Relaxed surfaces of Co7Si16Ge2 (R-3m)

Miller indices refer to the conventional cell with roughly a = 3.8 Å, c = 83.8 Å. A slab's termination, or an adsorbate's site, needn't be the most stable one. Unless it was free, the lattice is the bulk crystal's, which may come from another functional.

A (0001) slab (7 Co, 2 Ge and 16 Si atoms), relaxed in RPBE:
25
Lattice="3.8241 0 0 -1.912 3.3117 0 0 0 39.6539" pbc="T T F"
Ge 0 0 6.79
Si 1.912 1.104 8.122
Si 0 2.208 9.747
Co 1.912 1.104 10.456
Si 0 0 11.304
Si 1.912 1.104 12.822
Co 0 0 13.614
Si 0 2.208 14.384
Si 0 0 15.95
Co 0 2.208 16.719
Si 1.912 1.104 17.489
Si 0 2.208 19.053
Co 1.912 1.104 19.827
Si 0 0 20.601
Si 1.912 1.104 22.165
Co 0 0 22.934
Si 0 2.208 23.704
Si 0 0 25.27
Co 0 2.208 26.039
Si 1.912 1.104 26.832
Si 0 2.208 28.35
Co 1.912 1.104 29.198
Si 0 0 29.907
Si 1.912 1.104 31.532
Ge 0 2.208 32.864

A (0001) slab with H added as an adsorbate (21 Co, 6 Ge, 1 H and 48 Si atoms), relaxed in RPBE with the first 39 atoms held:
76
Lattice="0 6.6235 0 -5.7361 3.3117 0 0 0 39.6539" pbc="T T F"
Ge 0 0 5.54
Ge -1.912 3.312 5.54
Ge -3.824 6.623 5.54
Si -1.912 1.104 6.872
Si -3.824 4.416 6.872
Si 0 4.416 6.872
Si -3.824 2.208 8.497
Si 0 2.208 8.497
Si -1.912 5.52 8.497
Co -1.912 1.104 9.206
Co -3.824 4.416 9.206
Co 0 4.416 9.206
Si 0 0 10.054
Si -1.912 3.312 10.054
Si -3.824 6.623 10.054
Si -1.912 1.104 11.572
Si -3.824 4.416 11.572
Si 0 4.416 11.572
Co 0 0 12.364
Co -1.912 3.312 12.364
Co -3.824 6.623 12.364
Si -3.824 2.208 13.134
Si 0 2.208 13.134
Si -1.912 5.52 13.134
Si 0 0 14.7
Si -1.912 3.312 14.7
Si -3.824 6.623 14.7
Co -3.824 2.208 15.469
Co 0 2.208 15.469
Co -1.912 5.52 15.469
Si -1.912 1.104 16.239
Si -3.824 4.416 16.239
Si 0 4.416 16.239
Si -3.824 2.208 17.803
Si 0 2.208 17.803
Si -1.912 5.52 17.803
Co -1.912 1.104 18.577
Co -3.824 4.416 18.577
Co 0 4.416 18.577
Si 0 0 19.327
Si -1.912 3.312 19.327
Si -3.824 6.623 19.327
Si -1.911 1.104 20.914
Si -3.825 4.416 20.914
Si 0 4.415 20.914
Co -1.913 3.313 21.659
Co -3.823 6.624 21.659
Co 0 6.622 21.659
Si -3.824 2.208 22.423
Si 0 2.208 22.419
Si -1.912 5.52 22.423
Si -1.913 3.312 23.996
Si -3.823 6.624 23.996
Si 0 6.622 23.996
Co 0 2.208 24.75
Co -3.824 2.208 24.764
Co -1.912 5.52 24.764
Si -1.91 1.105 25.533
Si -3.826 4.417 25.533
Si 0 4.413 25.533
Si 0 2.208 27.049
Si -3.824 2.208 27.065
Si -1.912 5.52 27.065
Co -1.907 1.107 27.934
Co -3.829 4.418 27.934
Co 0 4.41 27.934
Si 0 -0.001 28.534
Si -1.913 3.312 28.534
Si -3.824 6.624 28.534
Si -3.763 4.38 30.276
Si 0 4.486 30.276
Si -1.973 7.692 30.276
Ge 0 2.208 31.251
Ge -3.824 2.208 31.612
Ge -1.912 5.52 31.612
H 0 2.208 32.811

A (0001) slab with S added as an adsorbate (21 Co, 6 Ge, 1 S and 48 Si atoms), relaxed in RPBE with the first 39 atoms held:
76
Lattice="0 6.6235 0 -5.7361 3.3117 0 0 0 39.6539" pbc="T T F"
Ge 0 0 5.54
Ge -1.912 3.312 5.54
Ge -3.824 6.623 5.54
Si -1.912 1.104 6.872
Si -3.824 4.416 6.872
Si 0 4.416 6.872
Si -3.824 2.208 8.497
Si 0 2.208 8.497
Si -1.912 5.52 8.497
Co -1.912 1.104 9.206
Co -3.824 4.416 9.206
Co 0 4.416 9.206
Si 0 0 10.054
Si -1.912 3.312 10.054
Si -3.824 6.623 10.054
Si -1.912 1.104 11.572
Si -3.824 4.416 11.572
Si 0 4.416 11.572
Co 0 0 12.364
Co -1.912 3.312 12.364
Co -3.824 6.623 12.364
Si -3.824 2.208 13.134
Si 0 2.208 13.134
Si -1.912 5.52 13.134
Si 0 0 14.7
Si -1.912 3.312 14.7
Si -3.824 6.623 14.7
Co -3.824 2.208 15.469
Co 0 2.208 15.469
Co -1.912 5.52 15.469
Si -1.912 1.104 16.239
Si -3.824 4.416 16.239
Si 0 4.416 16.239
Si -3.824 2.208 17.803
Si 0 2.208 17.803
Si -1.912 5.52 17.803
Co -1.912 1.104 18.577
Co -3.824 4.416 18.577
Co 0 4.416 18.577
Si 0 0 19.322
Si -1.912 3.312 19.323
Si -3.824 6.623 19.323
Si -1.911 1.103 20.917
Si -3.825 4.415 20.917
Si 0 4.417 20.917
Co 0 0 21.657
Co -1.912 3.312 21.655
Co -3.824 6.623 21.655
Si -3.824 2.208 22.426
Si 0 2.208 22.426
Si -1.912 5.519 22.426
Si 0 0 23.987
Si -1.912 3.312 23.987
Si -3.824 6.623 23.987
Co -3.828 2.21 24.768
Co 0 2.203 24.768
Co -1.908 5.522 24.768
Si -1.918 1.107 25.542
Si -3.818 4.419 25.542
Si 0 4.409 25.542
Si -3.808 2.198 27.052
Si 0 2.227 27.052
Si -1.928 5.51 27.052
Co -1.945 1.123 27.961
Co -3.791 4.435 27.961
Co 0 4.377 27.961
Si 0 0 28.387
Si -1.912 3.312 28.598
Si -3.824 6.623 28.598
Si -1.457 0.841 30.195
Si -4.279 4.153 30.195
Si 0 4.942 30.195
Ge 0 2.104 31.877
Ge -3.914 2.26 31.877
Ge -1.822 5.572 31.877
S 0 0 33.174

A (0001) slab with S added as an adsorbate (21 Co, 6 Ge, 1 S and 48 Si atoms), relaxed in RPBE with the first 39 atoms held:
76
Lattice="0 6.6235 0 -5.7361 3.3117 0 0 0 39.6539" pbc="T T F"
Ge 0 0 5.54
Ge -1.912 3.312 5.54
Ge -3.824 6.623 5.54
Si -1.912 1.104 6.872
Si -3.824 4.416 6.872
Si 0 4.416 6.872
Si -3.824 2.208 8.497
Si 0 2.208 8.497
Si -1.912 5.52 8.497
Co -1.912 1.104 9.206
Co -3.824 4.416 9.206
Co 0 4.416 9.206
Si 0 0 10.054
Si -1.912 3.312 10.054
Si -3.824 6.623 10.054
Si -1.912 1.104 11.572
Si -3.824 4.416 11.572
Si 0 4.416 11.572
Co 0 0 12.364
Co -1.912 3.312 12.364
Co -3.824 6.623 12.364
Si -3.824 2.208 13.134
Si 0 2.208 13.134
Si -1.912 5.52 13.134
Si 0 0 14.7
Si -1.912 3.312 14.7
Si -3.824 6.623 14.7
Co -3.824 2.208 15.469
Co 0 2.208 15.469
Co -1.912 5.52 15.469
Si -1.912 1.104 16.239
Si -3.824 4.416 16.239
Si 0 4.416 16.239
Si -3.824 2.208 17.803
Si 0 2.208 17.803
Si -1.912 5.52 17.803
Co -1.912 1.104 18.577
Co -3.824 4.416 18.577
Co 0 4.416 18.577
Si 0 0 19.329
Si -1.912 3.312 19.329
Si -3.824 6.623 19.329
Si -1.911 1.104 20.912
Si -3.825 4.416 20.912
Si 0 4.414 20.912
Co -1.914 3.313 21.66
Co -3.822 6.624 21.66
Co 0 6.621 21.66
Si -3.824 2.208 22.425
Si 0 2.208 22.419
Si -1.912 5.52 22.425
Si -1.913 3.312 23.995
Si -3.823 6.624 23.995
Si 0 6.622 23.995
Co -3.824 2.208 24.763
Co 0 2.208 24.751
Co -1.912 5.52 24.763
Si -1.912 1.104 25.539
Si -3.824 4.415 25.539
Si 0 4.416 25.539
Si 0 2.208 27.042
Si -3.824 2.208 27.07
Si -1.912 5.52 27.07
Co -1.893 1.115 27.927
Co -3.843 4.427 27.927
Co 0 4.393 27.927
Si -1.922 3.317 28.577
Si -3.815 6.629 28.577
Si 0 6.612 28.577
Si -3.716 4.353 30.236
Si 0 4.54 30.236
Si -2.02 7.665 30.236
Ge 0 2.208 31.389
Ge -3.824 2.208 31.636
Ge -1.912 5.52 31.636
S 0 2.208 33.489

A (0001) slab (21 Co, 6 Ge and 48 Si atoms), relaxed in RPBE with the first 39 atoms held:
75
Lattice="0 6.6235 0 -5.7361 3.3117 0 0 0 39.6539" pbc="T T F"
Ge 0 0 5.54
Ge -1.912 3.312 5.54
Ge -3.824 6.623 5.54
Si -1.912 1.104 6.872
Si -3.824 4.416 6.872
Si 0 4.416 6.872
Si -3.824 2.208 8.497
Si 0 2.208 8.497
Si -1.912 5.52 8.497
Co -1.912 1.104 9.206
Co -3.824 4.416 9.206
Co 0 4.416 9.206
Si 0 0 10.054
Si -1.912 3.312 10.054
Si -3.824 6.623 10.054
Si -1.912 1.104 11.572
Si -3.824 4.416 11.572
Si 0 4.416 11.572
Co 0 0 12.364
Co -1.912 3.312 12.364
Co -3.824 6.623 12.364
Si -3.824 2.208 13.134
Si 0 2.208 13.134
Si -1.912 5.52 13.134
Si 0 0 14.7
Si -1.912 3.312 14.7
Si -3.824 6.623 14.7
Co -3.824 2.208 15.469
Co 0 2.208 15.469
Co -1.912 5.52 15.469
Si -1.912 1.104 16.239
Si -3.824 4.416 16.239
Si 0 4.416 16.239
Si -3.824 2.208 17.803
Si 0 2.208 17.803
Si -1.912 5.52 17.803
Co -1.912 1.104 18.577
Co -3.824 4.416 18.577
Co 0 4.416 18.577
Si 0 0 19.333
Si -1.912 3.312 19.333
Si -3.824 6.624 19.333
Si -1.912 1.105 20.913
Si -3.824 4.416 20.913
Si 0 4.416 20.913
Co 0 0.001 21.666
Co -1.912 3.312 21.666
Co -3.824 6.624 21.666
Si -3.824 2.209 22.427
Si 0 2.209 22.427
Si -1.912 5.52 22.427
Si 0 0.001 24.006
Si -1.912 3.313 24.006
Si -3.824 6.625 24.006
Co -3.824 2.209 24.761
Co 0 2.209 24.761
Co -1.912 5.521 24.761
Si -1.912 1.105 25.548
Si -3.824 4.417 25.548
Si 0 4.417 25.548
Si -3.824 2.209 27.076
Si 0 2.209 27.076
Si -1.912 5.521 27.076
Co -1.912 1.105 27.916
Co -3.824 4.417 27.916
Co 0 4.417 27.916
Si 0 0.001 28.62
Si -1.912 3.313 28.62
Si -3.824 6.625 28.62
Si -1.912 1.106 30.255
Si -3.824 4.418 30.255
Si 0 4.418 30.255
Ge -3.824 2.21 31.578
Ge 0 2.21 31.578
Ge -1.912 5.521 31.578
